Relaxed structures from a DFT study of SiH2 adsorbed on bare Si(100), with buckled dimers (p(2×2))

They can include metastable forms and reference structures, such as a clean host or a free molecule. Learned potentials proposed many of the starting structures, and made any amorphous part.

A slab (H18Si57), relaxed in r2SCAN+rVV10 with the first 32 atoms held:
75
Lattice="10.8715 0 0 0 10.8715 0 0 0 26" pbc="T T F"
H 0.814 0.797 5.007
H 6.227 0.815 5
H 1.92 1.904 5.007
H 7.338 1.927 5
H 3.515 3.532 5.007
H 8.969 3.509 5
H 4.622 4.638 5.007
H 10.08 4.62 5
H 6.25 6.233 5.007
H 0.791 6.251 5
H 7.356 7.339 5.007
H 1.903 7.362 5
H 3.533 8.945 5
H 8.951 8.968 5.007
H 4.644 10.056 5
H 10.057 10.074 5.007
Si 0 0 5.929
Si 5.436 0 5.929
Si 2.718 2.718 5.929
Si 8.154 2.718 5.929
Si 0 5.436 5.929
Si 5.436 5.436 5.929
Si 2.718 8.154 5.929
Si 8.154 8.154 5.929
Si 4.077 1.359 7.287
Si 9.513 1.359 7.287
Si 1.359 4.077 7.287
Si 6.795 4.077 7.287
Si 4.077 6.795 7.287
Si 9.513 6.795 7.287
Si 1.359 9.513 7.287
Si 6.795 9.513 7.287
Si 5.483 2.654 8.63
Si 10.839 2.761 8.649
Si 2.705 5.446 8.645
Si 8.201 5.416 8.634
Si 5.392 8.204 8.636
Si 2.716 0.019 8.654
Si 0.012 8.117 8.65
Si 8.14 10.87 8.651
Si 4.077 4.007 9.879
Si 6.803 6.811 9.852
Si 1.343 1.412 9.955
Si 9.498 9.48 9.955
Si 6.82 1.329 10.096
Si 9.527 4.101 10.113
Si 1.349 6.779 10.078
Si 4.059 9.56 10.08
Si 5.498 5.374 11.081
Si 10.863 10.869 11.246
Si 2.694 2.777 11.317
Si 8.073 8.138 11.297
Si 2.689 8.181 11.427
Si 5.406 0.036 11.52
Si 8.181 2.702 11.479
Si 0.039 5.433 11.554
Si 4.166 6.662 12.427
Si 6.654 4.04 12.689
Si 9.674 1.378 12.773
Si 4.102 1.567 12.802
Si 9.53 6.944 12.789
Si 6.74 9.427 12.834
Si 1.242 9.542 12.756
Si 1.468 4.043 12.898
Si 2.056 0.74 13.496
Si 7.525 6.019 13.469
Si 8.843 10.204 13.528
Si 3.427 5.015 13.936
Si 5.763 7.535 13.93
Si 0.479 2.293 14.194
Si 5.049 3.221 14.239
Si 10.428 8.639 14.182
Si 4.044 6.78 15.448
H 3.037 7.881 15.37
H 4.374 6.551 16.884

A slab (H18Si57), relaxed in r2SCAN+rVV10 with the first 32 atoms held:
75
Lattice="10.8715 0 0 0 10.8715 0 0 0 26" pbc="T T F"
H 0.814 0.797 5.007
H 6.227 0.815 5
H 1.92 1.904 5.007
H 7.338 1.927 5
H 3.515 3.532 5.007
H 8.969 3.509 5
H 4.622 4.638 5.007
H 10.08 4.62 5
H 6.25 6.233 5.007
H 0.791 6.251 5
H 7.356 7.339 5.007
H 1.903 7.362 5
H 3.533 8.945 5
H 8.951 8.968 5.007
H 4.644 10.056 5
H 10.057 10.074 5.007
Si 0 0 5.929
Si 5.436 0 5.929
Si 2.718 2.718 5.929
Si 8.154 2.718 5.929
Si 0 5.436 5.929
Si 5.436 5.436 5.929
Si 2.718 8.154 5.929
Si 8.154 8.154 5.929
Si 4.077 1.359 7.287
Si 9.513 1.359 7.287
Si 1.359 4.077 7.287
Si 6.795 4.077 7.287
Si 4.077 6.795 7.287
Si 9.513 6.795 7.287
Si 1.359 9.513 7.287
Si 6.795 9.513 7.287
Si 8.145 0.01 8.649
Si 5.476 2.679 8.645
Si 10.829 2.761 8.641
Si 2.705 5.449 8.647
Si 8.168 5.425 8.64
Si 0.047 8.108 8.647
Si 5.393 8.196 8.639
Si 2.729 10.856 8.64
Si 1.339 1.373 9.895
Si 4.095 4.062 9.909
Si 6.78 6.815 9.894
Si 9.537 9.49 9.909
Si 6.81 1.343 10.098
Si 9.497 4.101 10.094
Si 1.379 6.775 10.111
Si 4.053 9.525 10.092
Si 10.87 0.006 11.235
Si 2.693 2.727 11.212
Si 5.423 5.466 11.22
Si 8.149 8.154 11.23
Si 8.16 2.72 11.498
Si 10.869 5.429 11.517
Si 2.724 8.157 11.52
Si 5.436 10.86 11.493
Si 4.014 1.449 12.721
Si 1.373 3.916 12.747
Si 6.692 4.138 12.729
Si 9.662 1.371 12.768
Si 4.246 6.796 12.759
Si 9.514 6.949 12.767
Si 6.792 9.366 12.762
Si 1.2 9.507 12.773
Si 1.955 0.705 13.514
Si 7.445 6.196 13.515
Si 8.849 10.182 13.492
Si 3.248 4.912 13.757
Si 4.909 3.226 13.964
Si 0.421 2.307 14.231
Si 5.858 7.741 14.237
Si 10.414 8.604 14.22
H 2.935 4.976 15.339
Si 4.114 3.881 16.092
H 5.093 5.051 16.061
